Relaxed structures from a DFT study of the reaction B(CH3)3(g) → B(CH3)2* + CH3* (dissociative adsorption; B(CH3)2 goes to the C atom and CH3 to the Si atom) at an atom of a step's edge and a top atom bonded to it (bare Si and bare C) on otherwise H-covered 4H-SiC(000-1) with bilayer steps

They can include metastable forms and reference structures, such as a clean host or a free molecule. Learned potentials proposed many of the starting structures, and made any amorphous part.

A slab (BC83H79Si80), relaxed in r2SCAN+rVV10 with the first 96 atoms held:
243
Lattice="12.2996 0 0 0 21.3035 0 0 0 25" pbc="T T F"
H 0 0 6
H 3.075 0 6
H 6.15 0 6
H 9.225 0 6
H 1.537 2.663 6
H 4.612 2.663 6
H 7.687 2.663 6
H 10.762 2.663 6
H 0 5.326 6
H 3.075 5.326 6
H 6.15 5.326 6
H 9.225 5.326 6
H 1.537 7.989 6
H 4.612 7.989 6
H 7.687 7.989 6
H 10.762 7.989 6
H 0 10.652 6
H 3.075 10.652 6
H 6.15 10.652 6
H 9.225 10.652 6
H 1.537 13.315 6
H 4.612 13.315 6
H 7.687 13.315 6
H 10.762 13.315 6
H 0 15.978 6
H 3.075 15.978 6
H 6.15 15.978 6
H 9.225 15.978 6
H 1.537 18.641 6
H 4.612 18.641 6
H 7.687 18.641 6
H 10.762 18.641 6
Si 0 0 7.49
Si 3.075 0 7.49
Si 6.15 0 7.49
Si 9.225 0 7.49
Si 1.537 2.663 7.49
Si 4.612 2.663 7.49
Si 7.687 2.663 7.49
Si 10.762 2.663 7.49
Si 0 5.326 7.49
Si 3.075 5.326 7.49
Si 6.15 5.326 7.49
Si 9.225 5.326 7.49
Si 1.537 7.989 7.49
Si 4.612 7.989 7.49
Si 7.687 7.989 7.49
Si 10.762 7.989 7.49
Si 0 10.652 7.49
Si 3.075 10.652 7.49
Si 6.15 10.652 7.49
Si 9.225 10.652 7.49
Si 1.537 13.315 7.49
Si 4.612 13.315 7.49
Si 7.687 13.315 7.49
Si 10.762 13.315 7.49
Si 0 15.978 7.49
Si 3.075 15.978 7.49
Si 6.15 15.978 7.49
Si 9.225 15.978 7.49
Si 1.537 18.641 7.49
Si 4.612 18.641 7.49
Si 7.687 18.641 7.49
Si 10.762 18.641 7.49
C 0 1.775 8.117
C 3.075 1.775 8.117
C 6.15 1.775 8.117
C 9.225 1.775 8.117
C 1.537 4.438 8.117
C 4.612 4.438 8.117
C 7.687 4.438 8.117
C 10.762 4.438 8.117
C 0 7.101 8.117
C 3.075 7.101 8.117
C 6.15 7.101 8.117
C 9.225 7.101 8.117
C 1.537 9.764 8.117
C 4.612 9.764 8.117
C 7.687 9.764 8.117
C 10.762 9.764 8.117
C 0 12.427 8.117
C 3.075 12.427 8.117
C 6.15 12.427 8.117
C 9.225 12.427 8.117
C 1.537 15.09 8.117
C 4.612 15.09 8.117
C 7.687 15.09 8.117
C 10.762 15.09 8.117
C 0 17.753 8.117
C 3.075 17.753 8.117
C 6.15 17.753 8.117
C 9.225 17.753 8.117
C 1.537 20.416 8.117
C 4.612 20.416 8.117
C 7.687 20.416 8.117
C 10.762 20.416 8.117
Si 0 1.778 10.003
Si 3.075 1.779 10.003
Si 6.149 1.778 10.003
Si 9.225 1.778 10.003
Si 1.537 4.441 9.999
Si 4.611 4.44 10
Si 7.687 4.438 10
Si 10.763 4.439 9.998
Si 0 7.103 9.998
Si 3.071 7.109 10.004
Si 6.148 7.094 9.999
Si 9.228 7.1 9.997
Si 1.537 9.761 10.001
Si 4.582 9.77 9.995
Si 7.711 9.768 9.988
Si 10.77 9.762 9.996
Si 0.002 12.423 9.998
Si 3.075 12.421 10.004
Si 6.142 12.421 10.001
Si 9.231 12.426 9.996
Si 1.538 15.087 10.01
Si 4.611 15.088 10.009
Si 7.686 15.088 10.008
Si 10.764 15.089 10.009
Si 0.001 17.745 10.015
Si 3.075 17.745 10.015
Si 6.149 17.745 10.015
Si 9.225 17.745 10.015
Si 1.538 20.422 9.987
Si 4.612 20.421 9.987
Si 7.687 20.421 9.987
Si 10.762 20.421 9.987
C 1.538 0.889 10.591
C 4.612 0.889 10.591
C 7.687 0.889 10.591
C 10.762 0.889 10.591
C 0 3.554 10.591
C 3.075 3.556 10.592
C 6.149 3.555 10.592
C 9.225 3.555 10.592
C 1.537 6.215 10.582
C 4.613 6.221 10.589
C 7.686 6.22 10.587
C 10.762 6.214 10.582
C 3.071 8.875 10.634
C 6.152 8.882 10.627
C 9.23 8.871 10.623
C 12.298 8.871 10.623
C 1.536 11.534 10.626
C 7.69 11.535 10.623
C 10.763 11.531 10.629
C 0 14.194 10.629
C 3.076 14.192 10.632
C 6.149 14.193 10.625
C 9.225 14.194 10.629
C 0 19.536 10.568
C 3.075 19.536 10.568
C 6.15 19.536 10.568
C 9.225 19.536 10.568
C 4.609 11.528 10.652
C 1.538 16.864 10.665
C 4.612 16.864 10.665
C 7.687 16.864 10.664
C 10.762 16.866 10.664
H 1.538 0.883 11.692
H 4.612 0.883 11.692
H 7.687 0.883 11.692
H 10.762 0.883 11.692
H 0 3.558 11.692
H 3.074 3.559 11.693
H 6.149 3.557 11.693
H 9.226 3.557 11.693
H 1.536 6.202 11.682
H 4.61 6.208 11.69
H 7.688 6.204 11.688
H 10.764 6.198 11.681
H 0 19.583 11.662
H 3.075 19.583 11.662
H 6.15 19.583 11.662
H 9.225 19.583 11.662
Si 6.108 9.164 12.427
Si 0.005 8.863 12.504
Si 3.085 8.869 12.535
Si 9.238 8.856 12.497
Si 1.534 11.508 12.516
Si 7.695 11.543 12.506
Si 10.768 11.51 12.52
Si 0.001 14.168 12.519
Si 3.077 14.162 12.523
Si 6.147 14.168 12.513
Si 9.226 14.174 12.518
Si 4.603 11.489 12.575
Si 1.539 16.835 12.567
Si 4.612 16.836 12.567
Si 7.687 16.838 12.566
Si 10.762 16.839 12.567
H 3.041 7.451 12.995
H 9.224 7.459 13.026
H 12.297 7.46 13.023
C 1.529 9.736 13.098
C 7.696 9.72 13.102
C 10.761 9.728 13.114
C -0.001 12.393 13.115
C 3.066 12.385 13.133
C 6.154 12.394 13.112
C 9.231 12.392 13.119
C 1.539 15.041 13.117
C 4.613 15.042 13.116
C 7.686 15.043 13.113
C 10.763 15.045 13.116
C 4.609 9.687 13.233
C 0.001 17.593 13.315
C 3.075 17.593 13.315
C 6.149 17.594 13.315
C 9.224 17.595 13.314
H 0.004 18.684 13.302
H 3.075 18.684 13.302
H 6.148 18.684 13.302
H 9.223 18.686 13.302
H 1.52 9.745 14.192
H 7.646 9.745 14.193
H 10.764 9.723 14.213
H 0.005 12.396 14.216
H 3.049 12.384 14.233
H 6.178 12.407 14.21
H 9.22 12.395 14.219
H 1.537 15.03 14.217
H 4.618 15.027 14.217
H 7.683 15.029 14.214
H 10.763 15.034 14.217
H 0 17.294 14.371
H 3.075 17.294 14.372
H 6.149 17.295 14.371
H 9.224 17.296 14.371
H 4.937 7.067 14.467
H 6.551 7.785 14.568
C 5.534 7.825 14.994
B 4.793 9.294 14.969
H 2.693 8.343 15.315
H 6.622 10.68 15.511
C 3.351 9.122 15.719
H 2.772 10.052 15.786
C 5.599 10.435 15.817
H 5.05 11.387 15.856
H 5.65 7.457 16.021
H 3.562 8.825 16.753
H 5.673 10.094 16.856

A slab (BC83H79Si80), relaxed in r2SCAN+rVV10 with the first 96 atoms held:
243
Lattice="12.2996 0 0 0 21.3035 0 0 0 25" pbc="T T F"
H 0 0 6
H 3.075 0 6
H 6.15 0 6
H 9.225 0 6
H 1.537 2.663 6
H 4.612 2.663 6
H 7.687 2.663 6
H 10.762 2.663 6
H 0 5.326 6
H 3.075 5.326 6
H 6.15 5.326 6
H 9.225 5.326 6
H 1.537 7.989 6
H 4.612 7.989 6
H 7.687 7.989 6
H 10.762 7.989 6
H 0 10.652 6
H 3.075 10.652 6
H 6.15 10.652 6
H 9.225 10.652 6
H 1.537 13.315 6
H 4.612 13.315 6
H 7.687 13.315 6
H 10.762 13.315 6
H 0 15.978 6
H 3.075 15.978 6
H 6.15 15.978 6
H 9.225 15.978 6
H 1.537 18.641 6
H 4.612 18.641 6
H 7.687 18.641 6
H 10.762 18.641 6
Si 0 0 7.49
Si 3.075 0 7.49
Si 6.15 0 7.49
Si 9.225 0 7.49
Si 1.537 2.663 7.49
Si 4.612 2.663 7.49
Si 7.687 2.663 7.49
Si 10.762 2.663 7.49
Si 0 5.326 7.49
Si 3.075 5.326 7.49
Si 6.15 5.326 7.49
Si 9.225 5.326 7.49
Si 1.537 7.989 7.49
Si 4.612 7.989 7.49
Si 7.687 7.989 7.49
Si 10.762 7.989 7.49
Si 0 10.652 7.49
Si 3.075 10.652 7.49
Si 6.15 10.652 7.49
Si 9.225 10.652 7.49
Si 1.537 13.315 7.49
Si 4.612 13.315 7.49
Si 7.687 13.315 7.49
Si 10.762 13.315 7.49
Si 0 15.978 7.49
Si 3.075 15.978 7.49
Si 6.15 15.978 7.49
Si 9.225 15.978 7.49
Si 1.537 18.641 7.49
Si 4.612 18.641 7.49
Si 7.687 18.641 7.49
Si 10.762 18.641 7.49
C 0 1.775 8.117
C 3.075 1.775 8.117
C 6.15 1.775 8.117
C 9.225 1.775 8.117
C 1.537 4.438 8.117
C 4.612 4.438 8.117
C 7.687 4.438 8.117
C 10.762 4.438 8.117
C 0 7.101 8.117
C 3.075 7.101 8.117
C 6.15 7.101 8.117
C 9.225 7.101 8.117
C 1.537 9.764 8.117
C 4.612 9.764 8.117
C 7.687 9.764 8.117
C 10.762 9.764 8.117
C 0 12.427 8.117
C 3.075 12.427 8.117
C 6.15 12.427 8.117
C 9.225 12.427 8.117
C 1.537 15.09 8.117
C 4.612 15.09 8.117
C 7.687 15.09 8.117
C 10.762 15.09 8.117
C 0 17.753 8.117
C 3.075 17.753 8.117
C 6.15 17.753 8.117
C 9.225 17.753 8.117
C 1.537 20.416 8.117
C 4.612 20.416 8.117
C 7.687 20.416 8.117
C 10.762 20.416 8.117
Si 0 1.779 10.003
Si 3.075 1.779 10.003
Si 6.149 1.778 10.003
Si 9.225 1.778 10.003
Si 1.537 4.442 9.999
Si 4.611 4.441 10
Si 7.687 4.439 10
Si 10.763 4.439 9.998
Si 0.001 7.103 9.999
Si 3.071 7.111 10.004
Si 6.147 7.098 10.003
Si 9.229 7.1 9.996
Si 1.537 9.761 10
Si 4.583 9.772 9.993
Si 7.708 9.768 9.991
Si 10.77 9.761 9.996
Si 0.002 12.422 9.998
Si 3.074 12.42 10.005
Si 6.143 12.421 10.001
Si 9.231 12.426 9.996
Si 1.537 15.088 10.008
Si 4.612 15.088 10.008
Si 7.687 15.087 10.009
Si 10.764 15.088 10.009
Si 0.001 17.745 10.016
Si 3.075 17.744 10.016
Si 6.15 17.745 10.016
Si 9.225 17.745 10.015
Si 1.538 20.421 9.987
Si 4.612 20.421 9.987
Si 7.687 20.421 9.987
Si 10.762 20.421 9.987
C 1.538 0.889 10.591
C 4.612 0.889 10.591
C 7.687 0.889 10.591
C 10.762 0.889 10.591
C 0 3.555 10.591
C 3.075 3.556 10.592
C 6.149 3.556 10.592
C 9.224 3.556 10.592
C 1.537 6.216 10.582
C 4.612 6.221 10.588
C 7.685 6.221 10.587
C 10.762 6.214 10.581
C 0 8.871 10.626
C 3.073 8.882 10.628
C 6.146 8.887 10.64
C 9.23 8.871 10.619
C 1.534 11.531 10.626
C 7.69 11.537 10.623
C 10.763 11.53 10.629
C 0 14.192 10.628
C 3.076 14.194 10.622
C 6.149 14.19 10.63
C 9.226 14.193 10.629
C 0 19.536 10.568
C 3.075 19.535 10.568
C 6.15 19.535 10.568
C 9.225 19.536 10.568
C 4.612 11.528 10.652
C 1.538 16.864 10.665
C 4.613 16.863 10.665
C 7.687 16.863 10.665
C 10.763 16.865 10.665
H 1.538 0.883 11.692
H 4.612 0.883 11.692
H 7.687 0.883 11.692
H 10.762 0.884 11.692
H 0.001 3.559 11.692
H 3.074 3.559 11.693
H 6.149 3.556 11.693
H 9.226 3.557 11.693
H 1.535 6.201 11.681
H 4.605 6.207 11.69
H 7.692 6.205 11.688
H 10.764 6.198 11.681
H 0 19.583 11.662
H 3.075 19.582 11.662
H 6.15 19.582 11.662
H 9.225 19.583 11.662
Si 6.099 9.173 12.449
Si 0.006 8.857 12.509
Si 3.085 8.858 12.528
Si 9.241 8.852 12.491
Si 1.536 11.501 12.517
Si 7.697 11.539 12.504
Si 10.77 11.506 12.52
Si 0.003 14.164 12.518
Si 3.078 14.161 12.507
Si 6.147 14.163 12.521
Si 9.227 14.17 12.518
Si 4.604 11.485 12.574
Si 1.54 16.832 12.567
Si 4.613 16.832 12.568
Si 7.687 16.834 12.567
Si 10.763 16.836 12.567
H 3.035 7.426 12.918
H 9.23 7.454 13.018
H 12.294 7.453 13.023
C 1.535 9.725 13.109
C 7.703 9.715 13.098
C 10.762 9.725 13.114
C 0.002 12.388 13.116
C 3.066 12.389 13.106
C 6.155 12.382 13.125
C 9.232 12.387 13.119
C 1.542 15.036 13.112
C 4.611 15.037 13.114
C 7.687 15.038 13.116
C 10.765 15.041 13.116
C 4.598 9.673 13.279
C 0.002 17.589 13.315
C 3.076 17.589 13.315
C 6.15 17.59 13.315
C 9.225 17.591 13.315
H 0.005 18.68 13.302
H 3.076 18.68 13.301
H 6.149 18.68 13.302
H 9.223 18.681 13.301
H 1.542 9.726 14.205
H 10.758 9.719 14.213
H 7.68 9.765 14.187
H 0.008 12.392 14.216
H 3.041 12.414 14.2
H 6.175 12.386 14.225
H 9.221 12.391 14.219
H 1.547 15.021 14.213
H 4.604 15.021 14.215
H 7.688 15.028 14.217
H 10.765 15.03 14.217
H 0.002 17.29 14.372
H 3.075 17.291 14.372
H 6.149 17.291 14.372
H 9.225 17.293 14.372
H 4.353 7.227 14.962
B 4.551 9.519 15.082
H 2.781 7.989 15.176
C 3.844 8.083 15.426
H 6.661 8.64 15.492
H 2.683 10.856 15.519
H 6.616 10.409 15.675
H 4.214 11.707 15.749
C 6.027 9.487 15.783
C 3.728 10.725 15.817
H 3.911 7.937 16.511
H 5.859 9.373 16.86
H 3.706 10.482 16.887
